Relaxed crystal structures

BaNi2BeGe (Pnma), relaxed in r2SCAN+rVV10:
{"group": "Pnma", "cell": {"a": 11.11, "b": 6.587, "c": 5.264}, "sites": [["Ba", "4c", 0.2643, 0.25, 0.9329], ["Ge", "4c", 0.077, 0.25, 0.4362], ["Be", "4c", 0.9764, 0.25, 0.0577], ["Ni", "8d", 0.0021, 0.0422, 0.7575]]}

BaNi2BeGe (Cmcm), no spin, relaxed in r2SCAN+rVV10:
{"group": "Cmcm", "cell": {"a": 4.829, "b": 7.721, "c": 11.244}, "sites": [["Ba", "4a", 0, 0, 0], ["Ni", "8g", 0.2486, 0.4505, 0.25], ["Be", "4c", 0, 0.2068, 0.25], ["Ge", "4c", 0, 0.6991, 0.25]]}

BaNi2GeP (Pnma), no spin, relaxed in r2SCAN+rVV10:
{"group": "Pnma", "cell": {"a": 11.533, "b": 6.295, "c": 5.327}, "sites": [["Ba", "4c", 0.2585, 0.25, 0.9597], ["Ge", "4c", 0.0822, 0.25, 0.4456], ["P", "4c", 0.9317, 0.25, 0.0625], ["Ni", "8d", 0.0021, 0.0461, 0.7651]]}

BaNi2GeP (Cmcm), no spin, relaxed in r2SCAN+rVV10:
{"group": "Cmcm", "cell": {"a": 6.107, "b": 11.647, "c": 5.394}, "sites": [["Ba", "4c", 0, 0.2449, 0.25], ["Ni", "8e", 0.2902, 0, 0], ["Ge", "4c", 0, 0.9324, 0.25], ["P", "4c", 0, 0.6007, 0.25]]}

BaNi2GeP (Pnma), relaxed in r2SCAN+rVV10:
{"group": "Pnma", "cell": {"a": 11.531, "b": 6.295, "c": 5.326}, "sites": [["Ba", "4c", 0.2586, 0.25, 0.9596], ["Ge", "4c", 0.0823, 0.25, 0.4454], ["P", "4c", 0.9318, 0.25, 0.0625], ["Ni", "8d", 0.0022, 0.0462, 0.765]]}

KNi2GeP (Pnma), relaxed in r2SCAN+rVV10:
{"group": "Pnma", "cell": {"a": 11.947, "b": 6.369, "c": 5.146}, "sites": [["K", "4c", 0.2595, 0.25, 0.9513], ["Ge", "4c", 0.0812, 0.25, 0.4405], ["P", "4c", 0.9381, 0.25, 0.065], ["Ni", "8d", 0.0013, 0.0463, 0.7603]]}

NaC4 (Cmcm), no spin, relaxed in r2SCAN+rVV10:
{"group": "Cmcm", "cell": {"a": 4.317, "b": 9.641, "c": 4.988}, "sites": [["Na", "4c", 0, 0.2413, 0.25], ["C", "8e", 0.1674, 0, 0], ["C", "8g", 0.1667, 0.5016, 0.25]]}

BaNi2GaGe (Pnma), relaxed in r2SCAN+rVV10:
{"group": "Pnma", "cell": {"a": 11.048, "b": 6.535, "c": 5.621}, "sites": [["Ba", "4c", 0.2528, 0.25, 0.954], ["Ge", "4c", 0.0822, 0.25, 0.4419], ["Ga", "4c", 0.9346, 0.25, 0.0503], ["Ni", "8d", 0.0014, 0.0447, 0.7369]]}
